Relaxed structures from a DFT study of interstitial B at the I2 stacking fault on (0001) in Re (P63/mmc)

They can include metastable forms and reference structures, such as a clean host or a free molecule. Learned potentials proposed many of the starting structures, and made any amorphous part.

A guest at one site (BRe144), relaxed in r2SCAN:
145
Lattice="8.2762 -4.7783 0 0 9.5565 0 -1.3794 -0.7964 26.7764" pbc="T T T"
Re 6.895 -3.984 2.224
Re 2.757 -1.595 2.226
Re 5.515 -1.595 2.224
Re 1.377 0.794 2.226
Re 4.135 0.794 2.231
Re 6.894 0.795 2.224
Re -0.003 3.185 2.232
Re 2.756 3.183 2.224
Re 5.515 3.182 2.224
Re 1.377 5.573 2.224
Re 4.136 5.571 2.232
Re -0.003 7.961 2.231
Re 4.141 -2.388 4.445
Re 6.898 -2.389 4.446
Re 0.001 0.001 4.447
Re 2.757 -0.002 4.446
Re 5.519 -0.001 4.445
Re 1.382 2.39 4.445
Re 4.139 2.389 4.445
Re 6.897 2.389 4.449
Re 0.002 4.782 4.445
Re 2.761 4.778 4.446
Re 5.523 4.776 4.445
Re 1.382 7.167 4.447
Re 6.895 -3.984 6.686
Re 2.759 -1.595 6.685
Re 5.516 -1.595 6.686
Re 1.378 0.796 6.685
Re 4.137 0.795 6.672
Re 6.894 0.793 6.684
Re -0.002 3.184 6.673
Re 2.757 3.184 6.686
Re 5.514 3.183 6.684
Re 1.377 5.573 6.686
Re 4.136 5.573 6.673
Re -0.002 7.962 6.673
Re 4.143 -2.393 8.89
Re 6.903 -2.383 8.889
Re 0.002 -0.005 8.897
Re 2.758 -0.001 8.894
Re 5.513 0.001 8.89
Re 1.379 2.394 8.89
Re 4.138 2.383 8.89
Re 6.903 2.392 8.897
Re 0.003 4.78 8.895
Re 2.768 4.779 8.889
Re 5.521 4.778 8.895
Re 1.377 7.171 8.897
Re 6.899 -3.963 11.123
Re 2.775 -1.604 11.124
Re 1.378 0.815 11.124
Re 6.877 0.785 11.121
Re 5.499 3.173 11.121
Re 1.398 5.566 11.123
Re -0.003 7.961 11.14
Re 5.518 -1.594 11.151
Re 4.122 0.787 11.172
Re 0 3.202 11.171
Re 2.759 3.185 11.151
Re 4.153 5.565 11.171
Re 1.475 -0.742 13.302
Re 6.804 4.034 13.303
Re 0 6.264 13.303
Re 5.509 -3.172 13.372
Re 4.157 -0.797 13.375
Re 6.889 -0.812 13.374
Re -0.001 1.606 13.366
Re 2.768 1.608 13.375
Re 5.508 1.586 13.362
Re 1.387 3.966 13.372
Re 4.121 3.982 13.374
Re 2.771 6.363 13.366
B 0 7.963 14.486
Re 4.154 -2.398 15.636
Re 6.893 -2.373 15.636
Re 2.771 0.006 15.641
Re 5.502 -0.012 15.636
Re 1.38 2.406 15.636
Re 4.12 2.38 15.636
Re -0.001 4.761 15.641
Re 2.771 4.766 15.636
Re 5.503 4.785 15.641
Re 0 0.088 15.704
Re 6.818 2.343 15.705
Re 1.456 7.123 15.704
Re 1.393 -0.789 17.838
Re 6.888 3.989 17.835
Re 0.002 6.358 17.835
Re 5.521 -3.181 17.852
Re 4.143 -0.799 17.851
Re 6.895 -0.796 17.85
Re 0.002 1.604 17.87
Re 2.76 1.597 17.851
Re 5.511 1.588 17.873
Re 1.386 3.982 17.852
Re 4.138 3.979 17.85
Re 2.77 6.366 17.87
Re 4.141 -2.391 20.099
Re 6.893 -2.387 20.101
Re -0.001 -0.001 20.102
Re 2.754 -0.003 20.097
Re 5.513 -0.005 20.1
Re 1.38 2.391 20.099
Re 4.133 2.387 20.1
Re 6.897 2.389 20.102
Re -0.002 4.781 20.096
Re 2.76 4.773 20.101
Re 5.519 4.774 20.096
Re 1.379 7.165 20.102
Re 5.521 -3.185 22.313
Re 1.381 -0.796 22.306
Re 4.14 -0.797 22.313
Re 6.9 -0.794 22.313
Re 0.003 1.593 22.307
Re 2.76 1.593 22.313
Re 5.52 1.593 22.306
Re 1.382 3.984 22.313
Re 4.142 3.982 22.313
Re 6.9 3.982 22.307
Re 0.002 6.372 22.307
Re 2.762 6.373 22.307
Re 6.894 -2.391 24.549
Re 2.756 -0.002 24.548
Re 6.894 2.387 24.55
Re 2.757 4.776 24.549
Re 4.135 -2.392 24.552
Re -0.003 -0.002 24.553
Re 5.514 -0.002 24.552
Re 1.376 2.387 24.552
Re 4.135 2.386 24.552
Re -0.002 4.776 24.552
Re 5.515 4.776 24.552
Re 1.377 7.165 24.553
Re 2.762 -3.185 26.768
Re 5.521 -3.184 26.767
Re -1.376 -0.797 26.765
Re 1.382 -0.796 26.765
Re 4.14 -0.795 26.766
Re 0.003 1.594 26.768
Re 2.762 1.593 26.766
Re 5.521 1.594 26.767
Re -1.376 3.983 26.768
Re 1.383 3.983 26.767
Re 4.141 3.984 26.768
Re 0.002 6.373 26.765

A guest at one site (BRe144), relaxed in r2SCAN:
145
Lattice="8.2762 -4.7783 0 0 9.5565 0 -1.3794 -0.7964 26.7764" pbc="T T T"
Re 4.141 -2.387 -0.001
Re 4.141 2.39 -0.001
Re 0.004 4.778 -0.001
Re 6.895 -3.985 2.216
Re 2.757 -1.595 2.216
Re 5.517 -1.595 2.214
Re 1.377 0.794 2.218
Re 4.135 0.793 2.213
Re 6.893 0.796 2.213
Re -0.002 3.184 2.216
Re 2.755 3.184 2.213
Re 5.516 3.184 2.218
Re 1.378 5.574 2.214
Re 4.136 5.571 2.213
Re -0.003 7.963 2.216
Re 4.139 -2.388 4.443
Re 0.001 0 4.445
Re 5.52 0 4.445
Re 4.139 2.389 4.442
Re 0.002 4.778 4.443
Re 2.76 4.779 4.445
Re 6.897 -2.391 4.454
Re 2.76 0.002 4.454
Re 1.382 2.388 4.454
Re 6.899 2.388 4.454
Re 5.518 4.779 4.454
Re 1.379 7.168 4.454
Re 6.892 -3.982 6.685
Re 2.757 -1.595 6.665
Re 5.508 -1.593 6.66
Re 1.381 0.797 6.684
Re 4.141 0.801 6.66
Re 6.897 0.788 6.66
Re -0.002 3.185 6.665
Re 2.765 3.185 6.66
Re 5.515 3.184 6.664
Re 1.375 5.566 6.66
Re 4.131 5.578 6.66
Re -0.002 7.958 6.685
Re 4.157 -2.398 8.919
Re 6.907 -2.366 8.885
Re 0.001 0 8.883
Re 2.777 -0.016 8.883
Re 5.519 0.001 8.905
Re 1.375 2.412 8.883
Re 4.124 2.38 8.918
Re 6.875 2.385 8.882
Re 0.002 4.798 8.919
Re 2.761 4.779 8.905
Re 5.503 4.76 8.882
Re 1.405 7.164 8.885
Re 6.812 -3.939 11.043
Re 1.464 0.845 11.044
Re -0.005 7.868 11.043
Re 2.769 -1.6 11.148
Re 5.501 -1.58 11.15
Re -0.001 3.198 11.148
Re 5.507 3.179 11.148
Re 1.383 5.553 11.15
Re 4.159 0.801 11.151
Re 6.891 0.773 11.152
Re 2.774 3.2 11.151
Re 4.116 5.581 11.152
B 0 -0.001 12.267
Re 5.507 -3.179 13.387
Re 4.161 -0.804 13.382
Re 6.893 -0.776 13.385
Re 2.769 1.598 13.387
Re 5.502 1.577 13.384
Re 1.385 4.004 13.382
Re 4.118 3.976 13.384
Re 0.001 6.358 13.387
Re 2.775 6.357 13.385
Re 1.465 -0.84 13.492
Re 0.005 1.688 13.492
Re 6.812 3.933 13.491
Re 4.119 -2.381 15.616
Re 5.516 -0.002 15.629
Re 4.153 2.397 15.617
Re -0.002 4.757 15.616
Re 2.757 4.776 15.629
Re 6.871 -2.387 15.65
Re -0.001 -0.001 15.652
Re 2.773 0.017 15.652
Re 1.402 2.392 15.652
Re 6.902 2.365 15.652
Re 5.5 4.793 15.652
Re 1.369 7.143 15.65
Re 1.385 -0.798 17.85
Re 0.002 1.597 17.85
Re 5.519 -3.184 17.87
Re 4.145 -0.801 17.875
Re 6.902 -0.789 17.875
Re 2.761 1.593 17.871
Re 5.512 1.592 17.875
Re 1.38 3.989 17.875
Re 4.135 3.976 17.875
Re 6.895 3.98 17.85
Re 0.003 6.371 17.87
Re 2.768 6.37 17.875
Re 4.137 -2.391 20.092
Re 6.898 -2.391 20.081
Re -0.001 -0.001 20.089
Re 2.758 -0.002 20.081
Re 5.516 -0.002 20.089
Re 1.378 2.389 20.081
Re 4.138 2.388 20.093
Re 6.894 2.389 20.081
Re -0.002 4.777 20.092
Re 2.757 4.777 20.089
Re 5.516 4.775 20.081
Re 1.379 7.168 20.081
Re 5.52 -3.185 22.318
Re 1.381 -0.795 22.319
Re 4.14 -0.794 22.322
Re 6.898 -0.797 22.321
Re 0.003 1.593 22.319
Re 2.76 1.593 22.317
Re 5.521 1.593 22.322
Re 1.383 3.982 22.322
Re 4.141 3.984 22.322
Re 6.9 3.983 22.317
Re 0.003 6.372 22.318
Re 2.759 6.372 22.321
Re 4.136 -2.392 24.536
Re 6.895 -2.392 24.54
Re -0.002 -0.002 24.54
Re 2.756 -0.001 24.54
Re 5.515 -0.002 24.539
Re 1.377 2.386 24.54
Re 4.135 2.387 24.536
Re 6.894 2.388 24.541
Re -0.003 4.777 24.536
Re 2.756 4.776 24.539
Re 5.516 4.776 24.541
Re 1.377 7.166 24.54
Re 5.52 -3.185 26.771
Re -1.377 -0.796 26.771
Re 1.381 -0.795 26.771
Re 4.141 -0.795 26.772
Re 0.003 1.593 26.771
Re 5.52 1.595 26.771
Re 1.382 3.983 26.772
Re 4.141 3.982 26.771
Re 0.002 6.373 26.771

A guest at one site (BRe144), relaxed in r2SCAN:
145
Lattice="8.2762 -4.7783 0 0 9.5565 0 -1.3794 -0.7964 26.7764" pbc="T T T"
Re 6.891 -3.982 2.213
Re 2.756 -1.59 2.219
Re 5.516 -1.597 2.213
Re 1.376 0.795 2.218
Re 4.138 0.794 2.219
Re 6.898 0.796 2.214
Re 0.001 3.182 2.219
Re 2.757 3.187 2.219
Re 5.513 3.183 2.219
Re 1.374 5.576 2.213
Re 4.138 5.577 2.214
Re -0.003 7.96 2.213
Re 4.145 -2.386 4.446
Re 6.898 -2.391 4.447
Re -0.011 -0.006 4.425
Re 5.535 -0.006 4.425
Re 6.901 2.388 4.447
Re 0.006 4.783 4.446
Re 2.761 4.797 4.425
Re 5.518 4.783 4.447
Re 1.379 7.17 4.447
Re 2.761 -0.012 4.451
Re 1.37 2.398 4.451
Re 4.153 2.398 4.45
Re 1.296 0.749 6.627
Re 4.221 0.748 6.626
Re 2.758 3.282 6.626
Re 6.875 -3.986 6.688
Re 2.759 -1.597 6.681
Re 5.531 -1.609 6.689
Re 6.918 0.793 6.688
Re -0.004 3.188 6.681
Re 5.52 3.187 6.681
Re 1.372 5.595 6.689
Re 4.145 5.595 6.688
Re -0.014 7.947 6.688
B 2.76 1.594 7.806
Re 4.145 -2.407 8.914
Re 6.88 -2.382 8.914
Re -0.002 -0.001 8.916
Re 5.525 -0.001 8.916
Re 6.919 2.397 8.914
Re -0.012 4.794 8.914
Re 2.761 4.785 8.916
Re 5.535 4.794 8.914
Re 1.377 7.149 8.914
Re 2.761 -0.108 8.967
Re 1.287 2.446 8.967
Re 4.235 2.445 8.966
Re 6.9 -3.981 11.161
Re 2.757 -1.61 11.191
Re 5.514 -1.59 11.16
Re 1.377 0.796 11.159
Re 4.141 0.795 11.159
Re 6.893 0.798 11.161
Re -0.016 3.193 11.191
Re 2.759 3.189 11.159
Re 5.532 3.194 11.191
Re 1.38 5.57 11.16
Re 4.138 5.571 11.161
Re 0.003 7.966 11.161
Re 5.517 -3.185 13.385
Re 1.375 -0.796 13.39
Re 4.142 -0.795 13.389
Re 6.893 -0.794 13.394
Re -0.002 1.589 13.39
Re 2.759 1.593 13.381
Re 5.519 1.59 13.39
Re 1.382 3.985 13.389
Re 4.136 3.985 13.39
Re 6.9 3.984 13.394
Re 0 6.371 13.385
Re 2.758 6.367 13.394
Re 4.135 -2.391 15.634
Re 6.893 -2.391 15.634
Re -0.003 -0.002 15.636
Re 2.756 -0.001 15.632
Re 5.515 -0.001 15.636
Re 1.377 2.388 15.632
Re 4.134 2.387 15.632
Re 6.894 2.388 15.635
Re -0.003 4.777 15.634
Re 2.756 4.777 15.636
Re 5.515 4.777 15.635
Re 1.376 7.166 15.634
Re 1.381 -0.796 17.849
Re 4.139 -0.795 17.849
Re 6.898 -0.796 17.849
Re 0.001 1.594 17.849
Re 1.38 3.982 17.849
Re 2.76 6.372 17.849
Re 5.518 -3.185 17.851
Re 2.76 1.594 17.851
Re 5.518 1.594 17.85
Re 4.14 3.982 17.85
Re 6.898 3.983 17.85
Re 0.001 6.371 17.851
Re 4.136 -2.391 20.082
Re 6.895 -2.391 20.083
Re -0.002 -0.001 20.081
Re 2.757 -0.001 20.081
Re 5.514 -0.002 20.082
Re 1.377 2.388 20.081
Re 4.136 2.388 20.081
Re 6.895 2.388 20.083
Re -0.003 4.778 20.082
Re 2.756 4.777 20.082
Re 5.515 4.777 20.083
Re 1.377 7.167 20.083
Re 5.52 -3.184 22.307
Re 1.382 -0.794 22.308
Re 4.14 -0.795 22.307
Re 6.898 -0.795 22.306
Re 0.003 1.594 22.308
Re 2.76 1.594 22.306
Re 5.519 1.595 22.308
Re 1.382 3.983 22.307
Re 4.141 3.983 22.308
Re 6.899 3.984 22.307
Re 0.003 6.373 22.307
Re 2.761 6.372 22.306
Re 4.135 -2.391 24.537
Re 6.894 -2.391 24.537
Re -0.004 -0.002 24.539
Re 2.756 -0.001 24.539
Re 5.515 -0.003 24.537
Re 1.377 2.388 24.539
Re 4.134 2.387 24.538
Re 6.893 2.387 24.538
Re -0.003 4.777 24.537
Re 2.755 4.778 24.537
Re 5.513 4.776 24.538
Re 1.376 7.167 24.537
Re 2.762 -3.182 26.761
Re 5.522 -3.183 26.761
Re -1.377 -0.795 26.766
Re 1.382 -0.794 26.765
Re 4.142 -0.794 26.764
Re 0.003 1.595 26.765
Re 2.761 1.594 26.767
Re 5.52 1.595 26.761
Re -1.375 3.983 26.761
Re 1.383 3.985 26.764
Re 4.141 3.983 26.761
Re 0.004 6.374 26.761

A guest at one site (BRe144), relaxed in r2SCAN:
145
Lattice="8.2762 -4.7783 0 0 9.5565 0 -1.3794 -0.7964 26.7764" pbc="T T T"
B 2.758 1.593 1.111
Re 6.874 -3.988 2.236
Re 2.756 -1.603 2.245
Re 5.529 -1.608 2.236
Re 6.914 0.79 2.236
Re -0.01 3.189 2.245
Re 5.522 3.188 2.244
Re 1.371 5.592 2.236
Re 4.141 5.593 2.236
Re -0.017 7.947 2.236
Re 1.298 0.75 2.302
Re 4.214 0.749 2.303
Re 2.756 3.276 2.303
Re 4.143 -2.388 4.461
Re 6.897 -2.39 4.461
Re -0.01 -0.006 4.482
Re 2.76 -0.013 4.455
Re 5.532 -0.006 4.483
Re 1.369 2.397 4.455
Re 4.151 2.397 4.456
Re 6.9 2.388 4.462
Re 0.003 4.782 4.461
Re 2.761 4.794 4.483
Re 5.518 4.781 4.462
Re 1.378 7.168 4.461
Re 6.891 -3.983 6.71
Re 2.757 -1.589 6.704
Re 5.517 -1.597 6.711
Re 1.377 0.795 6.711
Re 4.137 0.794 6.709
Re 6.899 0.796 6.711
Re 0.002 3.182 6.704
Re 2.756 3.186 6.709
Re 5.511 3.182 6.704
Re 1.375 5.577 6.711
Re 4.139 5.577 6.711
Re -0.004 7.96 6.71
Re 4.14 -2.387 8.918
Re 6.9 -2.389 8.917
Re 0.001 0.001 8.913
Re 2.76 0.002 8.911
Re 5.52 0.001 8.913
Re 1.382 2.39 8.911
Re 4.139 2.39 8.911
Re 6.898 2.39 8.917
Re 0.003 4.779 8.918
Re 2.76 4.78 8.913
Re 5.518 4.779 8.917
Re 1.381 7.17 8.917
Re 6.896 -3.983 11.167
Re 2.759 -1.593 11.169
Re 5.517 -1.592 11.167
Re 1.378 0.796 11.167
Re 4.138 0.797 11.168
Re 6.896 0.796 11.167
Re 0 3.186 11.169
Re 2.759 3.185 11.168
Re 5.517 3.185 11.169
Re 1.38 5.574 11.167
Re 4.137 5.574 11.167
Re -0.001 7.964 11.167
Re 5.518 -3.185 13.379
Re 1.379 -0.796 13.378
Re 4.137 -0.795 13.38
Re 6.897 -0.796 13.381
Re 0 1.592 13.378
Re 2.759 1.593 13.378
Re 5.517 1.593 13.38
Re 1.38 3.981 13.38
Re 4.138 3.982 13.38
Re 6.898 3.983 13.381
Re 0 6.372 13.379
Re 2.759 6.371 13.381
Re 4.137 -2.391 15.629
Re 6.896 -2.391 15.63
Re -0.002 -0.001 15.631
Re 2.756 -0.001 15.631
Re 5.515 -0.002 15.631
Re 1.377 2.388 15.631
Re 4.136 2.388 15.63
Re 6.893 2.388 15.631
Re -0.002 4.778 15.629
Re 2.756 4.777 15.631
Re 5.515 4.776 15.631
Re 1.377 7.167 15.63
Re 5.519 -3.184 17.841
Re 1.381 -0.794 17.84
Re 4.139 -0.796 17.838
Re 6.898 -0.796 17.839
Re 0.002 1.593 17.84
Re 2.762 1.595 17.839
Re 5.519 1.594 17.841
Re 1.38 3.983 17.838
Re 4.14 3.983 17.841
Re 6.898 3.983 17.838
Re 0.002 6.372 17.841
Re 2.76 6.372 17.839
Re 4.135 -2.389 20.076
Re 6.894 -2.39 20.081
Re -0.001 0 20.084
Re 2.756 -0.001 20.082
Re 5.515 -0.001 20.077
Re 1.377 2.387 20.082
Re 4.136 2.388 20.082
Re 6.895 2.389 20.076
Re -0.002 4.776 20.076
Re 2.757 4.777 20.077
Re 5.516 4.777 20.076
Re 1.377 7.166 20.081
Re 5.515 -3.184 22.292
Re 1.382 -0.796 22.294
Re 4.136 -0.792 22.298
Re 6.898 -0.791 22.292
Re 0.001 1.595 22.294
Re 2.762 1.595 22.292
Re 5.524 1.594 22.293
Re 1.382 3.978 22.298
Re 4.143 3.987 22.293
Re 6.904 3.986 22.299
Re 0 6.369 22.292
Re 2.764 6.369 22.292
Re 4.133 -2.393 24.541
Re 6.88 -2.384 24.518
Re -0.015 -0.008 24.546
Re 2.767 -0.008 24.547
Re 5.515 0.001 24.541
Re 1.376 2.401 24.547
Re 4.147 2.394 24.519
Re 6.895 2.385 24.541
Re -0.006 4.776 24.541
Re 2.758 4.776 24.541
Re 5.513 4.779 24.541
Re 1.376 7.151 24.518
Re 1.382 -0.888 26.698
Re -0.079 1.641 26.698
Re 2.84 1.64 26.7
Re 5.499 -3.179 26.766
Re 4.147 -0.799 26.758
Re 6.885 -0.78 26.765
Re 5.54 1.599 26.765
Re 1.381 3.991 26.758
Re 4.154 3.998 26.765
Re 6.892 3.979 26.758
Re -0.004 6.352 26.766
Re 2.767 6.353 26.765
